Relaxed structures from a DFT study of CH2C(O)CHC(CH)O adsorbed on Mo(321)

They can include metastable forms and reference structures, such as a clean host or a free molecule. Learned potentials proposed many of the starting structures, and made any amorphous part.

A slab (C5H4Mo66O2), relaxed in rev-vdW-DF2 with the first 30 atoms held:
77
Lattice="9.9571 0 0 -1.9914 11.1768 0 0 0 25" pbc="T T F"
Mo 0 0 6
Mo 7.966 1.863 6
Mo 5.974 3.726 6
Mo 3.983 5.588 6
Mo 1.991 7.451 6
Mo 0 9.314 6
Mo 2.987 0.532 6.841
Mo 0.996 2.395 6.841
Mo 8.961 4.258 6.841
Mo 6.97 6.121 6.841
Mo 4.978 7.983 6.841
Mo 2.987 9.846 6.841
Mo 5.974 1.065 7.683
Mo 3.983 2.927 7.683
Mo 1.991 4.79 7.683
Mo 0 6.653 7.683
Mo 7.966 8.516 7.683
Mo 5.974 10.379 7.683
Mo 8.961 1.597 8.525
Mo 6.97 3.46 8.525
Mo 4.978 5.322 8.525
Mo 2.987 7.185 8.525
Mo 0.996 9.048 8.525
Mo -0.996 10.911 8.525
Mo 3.983 0.266 9.366
Mo 1.991 2.129 9.366
Mo 0 3.992 9.366
Mo 7.966 5.854 9.366
Mo 5.974 7.717 9.366
Mo 3.983 9.58 9.366
Mo 6.983 0.796 10.216
Mo 4.991 2.655 10.211
Mo 3.008 4.519 10.206
Mo 1.02 6.39 10.212
Mo -0.978 8.248 10.204
Mo 6.988 10.105 10.208
Mo 0.04 1.312 11.067
Mo 8.002 3.18 11.075
Mo 6.018 5.012 11.101
Mo 4.031 6.886 11.081
Mo 2.034 8.757 11.064
Mo 0.044 10.617 11.066
Mo 2.995 1.859 11.87
Mo 1.048 3.725 11.859
Mo -0.959 5.572 11.892
Mo 7 7.407 11.917
Mo 5.002 9.293 11.893
Mo 3.013 11.138 11.91
Mo 8.012 0.454 12.735
Mo 2.001 6.122 12.731
Mo 6.037 2.303 12.774
Mo 3.996 4.235 12.751
Mo 0.022 7.972 12.757
Mo 8.008 9.826 12.752
Mo 0.981 1.065 13.463
Mo 8.951 2.92 13.503
Mo 4.942 6.752 13.549
Mo 2.968 8.519 13.5
Mo 0.999 10.385 13.48
Mo 6.934 4.791 13.68
Mo 3.917 1.637 14.208
Mo -0.038 5.354 14.199
Mo 7.971 7.166 14.234
Mo 5.948 9.031 14.229
Mo 1.955 3.502 14.292
Mo 4.05 10.883 14.336
C 7.083 2.954 14.729
O 4.975 4.893 14.683
H 8.047 2.498 15.201
C 6.025 2.213 15.394
C 4.233 4.057 15.505
O 6.302 0.961 15.884
C 4.795 2.797 15.91
C 2.978 4.554 15.998
H 2.883 5.644 16.021
H 4.408 2.349 16.831
H 2.619 4.045 16.904

A slab (C5H4Mo66O2), relaxed in rev-vdW-DF2 with the first 30 atoms held:
77
Lattice="9.9571 0 0 -1.9914 11.1768 0 0 0 25" pbc="T T F"
Mo 0 0 6
Mo 7.966 1.863 6
Mo 5.974 3.726 6
Mo 3.983 5.588 6
Mo 1.991 7.451 6
Mo 0 9.314 6
Mo 2.987 0.532 6.841
Mo 0.996 2.395 6.841
Mo 8.961 4.258 6.841
Mo 6.97 6.121 6.841
Mo 4.978 7.983 6.841
Mo 2.987 9.846 6.841
Mo 5.974 1.065 7.683
Mo 3.983 2.927 7.683
Mo 1.991 4.79 7.683
Mo 0 6.653 7.683
Mo 7.966 8.516 7.683
Mo 5.974 10.379 7.683
Mo 8.961 1.597 8.525
Mo 6.97 3.46 8.525
Mo 4.978 5.322 8.525
Mo 2.987 7.185 8.525
Mo 0.996 9.048 8.525
Mo -0.996 10.911 8.525
Mo 3.983 0.266 9.366
Mo 1.991 2.129 9.366
Mo 0 3.992 9.366
Mo 7.966 5.854 9.366
Mo 5.974 7.717 9.366
Mo 3.983 9.58 9.366
Mo 6.988 0.791 10.208
Mo 4.992 2.659 10.216
Mo 3 4.518 10.211
Mo 1.016 6.381 10.206
Mo -0.971 8.253 10.212
Mo 6.988 10.111 10.204
Mo 0.044 1.303 11.066
Mo 8.007 3.175 11.067
Mo 6.011 5.043 11.076
Mo 4.028 6.875 11.1
Mo 2.04 8.748 11.081
Mo 0.043 10.62 11.064
Mo 3.014 1.824 11.91
Mo 1.004 3.721 11.87
Mo -0.942 5.588 11.859
Mo 7.008 7.435 11.892
Mo 5.01 9.27 11.917
Mo 3.01 11.155 11.894
Mo 6.022 2.317 12.735
Mo 2.005 6.097 12.75
Mo 0.011 7.984 12.731
Mo 8.008 0.512 12.752
Mo 4.048 4.166 12.774
Mo 7.989 9.835 12.757
Mo 1 1.071 13.48
Mo 8.949 2.929 13.463
Mo 6.963 4.782 13.503
Mo 2.953 8.614 13.549
Mo 0.977 10.382 13.5
Mo 4.944 6.654 13.68
Mo 1.929 3.5 14.208
Mo 7.93 7.217 14.199
Mo 5.98 9.029 14.234
Mo 3.958 10.893 14.229
Mo 4.052 1.57 14.337
Mo -0.035 5.365 14.292
C 5.096 4.817 14.728
O 2.986 6.753 14.682
H 6.061 4.369 15.206
C 4.039 4.074 15.392
C 2.246 5.917 15.505
O 4.32 2.822 15.883
C 2.809 4.657 15.909
C 0.991 6.413 16
H 0.895 7.502 16.026
H 2.422 4.208 16.83
H 0.633 5.9 16.905

A slab (C5H4Mo66O2), relaxed in rev-vdW-DF2 with the first 30 atoms held:
77
Lattice="9.9571 0 0 -1.9914 11.1768 0 0 0 25" pbc="T T F"
Mo 0 0 6
Mo 7.966 1.863 6
Mo 5.974 3.726 6
Mo 3.983 5.588 6
Mo 1.991 7.451 6
Mo 0 9.314 6
Mo 2.987 0.532 6.841
Mo 0.996 2.395 6.841
Mo 8.961 4.258 6.841
Mo 6.97 6.121 6.841
Mo 4.978 7.983 6.841
Mo 2.987 9.846 6.841
Mo 5.974 1.065 7.683
Mo 3.983 2.927 7.683
Mo 1.991 4.79 7.683
Mo 0 6.653 7.683
Mo 7.966 8.516 7.683
Mo 5.974 10.379 7.683
Mo 8.961 1.597 8.525
Mo 6.97 3.46 8.525
Mo 4.978 5.322 8.525
Mo 2.987 7.185 8.525
Mo 0.996 9.048 8.525
Mo -0.996 10.911 8.525
Mo 3.983 0.266 9.366
Mo 1.991 2.129 9.366
Mo 0 3.992 9.366
Mo 7.966 5.854 9.366
Mo 5.974 7.717 9.366
Mo 3.983 9.58 9.366
Mo 6.981 0.786 10.199
Mo 4.997 2.669 10.223
Mo 3.008 4.525 10.21
Mo 1.017 6.381 10.203
Mo -0.977 8.247 10.194
Mo 6.975 10.117 10.223
Mo 0.041 1.293 11.106
Mo 8 3.159 11.066
Mo 6.015 5.034 11.063
Mo 4.024 6.898 11.071
Mo 2.033 8.768 11.07
Mo 0.041 10.631 11.09
Mo 5.02 0.004 11.855
Mo 3.03 1.825 11.896
Mo 1.038 3.684 11.903
Mo -0.966 5.578 11.896
Mo 6.999 7.428 11.864
Mo 4.973 9.313 11.893
Mo 5.987 2.389 12.738
Mo 0.053 7.917 12.721
Mo 8.011 9.75 12.706
Mo 7.956 0.517 12.799
Mo 3.998 4.241 12.765
Mo 2.041 6.095 12.758
Mo 8.931 3.038 13.498
Mo 6.937 4.833 13.493
Mo 4.986 6.641 13.487
Mo 2.981 8.572 13.478
Mo 0.982 10.328 13.553
Mo 0.888 1.109 13.67
Mo 3.953 1.566 14.189
Mo 1.963 3.449 14.232
Mo 0.019 5.314 14.233
Mo 6.011 8.981 14.205
Mo 8.055 7.192 14.291
Mo 3.925 10.991 14.391
C 8.96 1.205 14.721
O -0.951 10.407 14.694
H 8.523 2.164 15.22
C 8.274 0.135 15.429
C 8.221 9.625 15.522
O 7.032 0.367 15.944
C 6.917 10.1 15.906
C -1.158 8.421 16.048
H -0.066 8.415 16.122
H 6.484 9.668 16.816
H 8.289 8.029 16.939

A slab (C5H4Mo66O2), relaxed in rev-vdW-DF2 with the first 30 atoms held:
77
Lattice="9.9571 0 0 -1.9914 11.1768 0 0 0 25" pbc="T T F"
Mo 0 0 6
Mo 7.966 1.863 6
Mo 5.974 3.726 6
Mo 3.983 5.588 6
Mo 1.991 7.451 6
Mo 0 9.314 6
Mo 2.987 0.532 6.841
Mo 0.996 2.395 6.841
Mo 8.961 4.258 6.841
Mo 6.97 6.121 6.841
Mo 4.978 7.983 6.841
Mo 2.987 9.846 6.841
Mo 5.974 1.065 7.683
Mo 3.983 2.927 7.683
Mo 1.991 4.79 7.683
Mo 0 6.653 7.683
Mo 7.966 8.516 7.683
Mo 5.974 10.379 7.683
Mo 8.961 1.597 8.525
Mo 6.97 3.46 8.525
Mo 4.978 5.322 8.525
Mo 2.987 7.185 8.525
Mo 0.996 9.048 8.525
Mo -0.996 10.911 8.525
Mo 3.983 0.266 9.366
Mo 1.991 2.129 9.366
Mo 0 3.992 9.366
Mo 7.966 5.854 9.366
Mo 5.974 7.717 9.366
Mo 3.983 9.58 9.366
Mo 6.986 0.799 10.213
Mo 4.994 2.651 10.231
Mo 3.008 4.51 10.223
Mo 1.02 6.375 10.204
Mo -0.971 8.253 10.205
Mo 6.993 10.121 10.22
Mo 0.026 1.327 11.039
Mo 2.035 8.757 11.05
Mo 7.988 3.165 11.056
Mo 6.023 5.031 11.076
Mo 4.031 6.889 11.063
Mo 0.024 10.652 11.088
Mo 3.014 1.854 11.95
Mo 1.012 3.704 11.907
Mo -0.963 5.566 11.888
Mo 7.02 7.438 11.888
Mo 5.024 9.288 11.897
Mo 3.022 11.154 11.904
Mo 7.994 0.532 12.749
Mo 0.045 7.982 12.741
Mo 5.989 2.378 12.775
Mo 4.029 4.245 12.783
Mo 2.01 6.102 12.768
Mo 7.982 9.847 12.755
Mo 8.923 2.944 13.538
Mo 6.985 4.85 13.496
Mo 4.958 6.672 13.491
Mo 2.996 8.516 13.481
Mo 1.051 10.358 13.514
Mo 0.93 1.055 13.631
Mo 7.971 7.188 14.199
Mo 5.958 9.021 14.213
Mo 3.982 10.879 14.206
Mo 3.941 1.522 14.308
Mo 2.053 3.585 14.288
Mo 0.025 5.428 14.26
C 2.225 0.149 15.259
C 1.765 1.434 15.746
O 0.557 4.099 15.85
H -0.095 10.431 15.823
C 0.351 1.687 15.879
O 2.735 2.419 15.891
C -0.265 3.002 15.899
C 8.295 3.181 15.871
H 7.665 2.314 16.079
H 9.68 0.843 16.177
H 7.893 4.148 16.184

A slab (C5H4Mo66O2), relaxed in rev-vdW-DF2 with the first 30 atoms held:
77
Lattice="9.9571 0 0 -1.9914 11.1768 0 0 0 25" pbc="T T F"
Mo 0 0 6
Mo 7.966 1.863 6
Mo 5.974 3.726 6
Mo 3.983 5.588 6
Mo 1.991 7.451 6
Mo 0 9.314 6
Mo 2.987 0.532 6.841
Mo 0.996 2.395 6.841
Mo 8.961 4.258 6.841
Mo 6.97 6.121 6.841
Mo 4.978 7.983 6.841
Mo 2.987 9.846 6.841
Mo 5.974 1.065 7.683
Mo 3.983 2.927 7.683
Mo 1.991 4.79 7.683
Mo 0 6.653 7.683
Mo 7.966 8.516 7.683
Mo 5.974 10.379 7.683
Mo 8.961 1.597 8.525
Mo 6.97 3.46 8.525
Mo 4.978 5.322 8.525
Mo 2.987 7.185 8.525
Mo 0.996 9.048 8.525
Mo -0.996 10.911 8.525
Mo 3.983 0.266 9.366
Mo 1.991 2.129 9.366
Mo 0 3.992 9.366
Mo 7.966 5.854 9.366
Mo 5.974 7.717 9.366
Mo 3.983 9.58 9.366
Mo 6.982 0.787 10.191
Mo 4.992 2.66 10.221
Mo 3.005 4.524 10.225
Mo 1.01 6.379 10.217
Mo -0.976 8.248 10.211
Mo 6.987 10.116 10.233
Mo 7.987 3.165 11.027
Mo 0.039 1.307 11.081
Mo 6.012 5.031 11.064
Mo 4.02 6.898 11.07
Mo 2.032 8.76 11.069
Mo 0.04 10.646 11.078
Mo 3.041 1.877 11.897
Mo 1.024 3.683 11.932
Mo -0.978 5.577 11.878
Mo 7.006 7.426 11.901
Mo 4.992 9.303 11.908
Mo 3.025 11.174 11.862
Mo 5.976 2.385 12.734
Mo 7.986 0.515 12.776
Mo 3.986 4.275 12.803
Mo 2.001 6.102 12.77
Mo 0.036 7.964 12.77
Mo 8.029 9.824 12.753
Mo 8.877 2.981 13.51
Mo 6.956 4.825 13.478
Mo 4.936 6.652 13.489
Mo 3.009 8.559 13.493
Mo 1.04 10.402 13.479
Mo 1.007 0.976 13.62
Mo 4.018 1.576 14.187
Mo 7.956 7.133 14.234
Mo 6.008 9.012 14.199
Mo 1.879 3.464 14.276
Mo 0.012 5.37 14.289
Mo 3.978 10.987 14.359
C 7.264 11.076 14.605
C 8.366 0.869 15.263
H 7.411 10.188 15.325
O 1.188 1.859 15.623
C 8.741 2.208 15.699
O 7.229 0.365 15.815
C 0.122 2.666 15.869
H 7.957 2.764 16.218
C 0.513 4.028 16.216
H -0.32 4.671 16.566
H 1.38 4.11 16.884
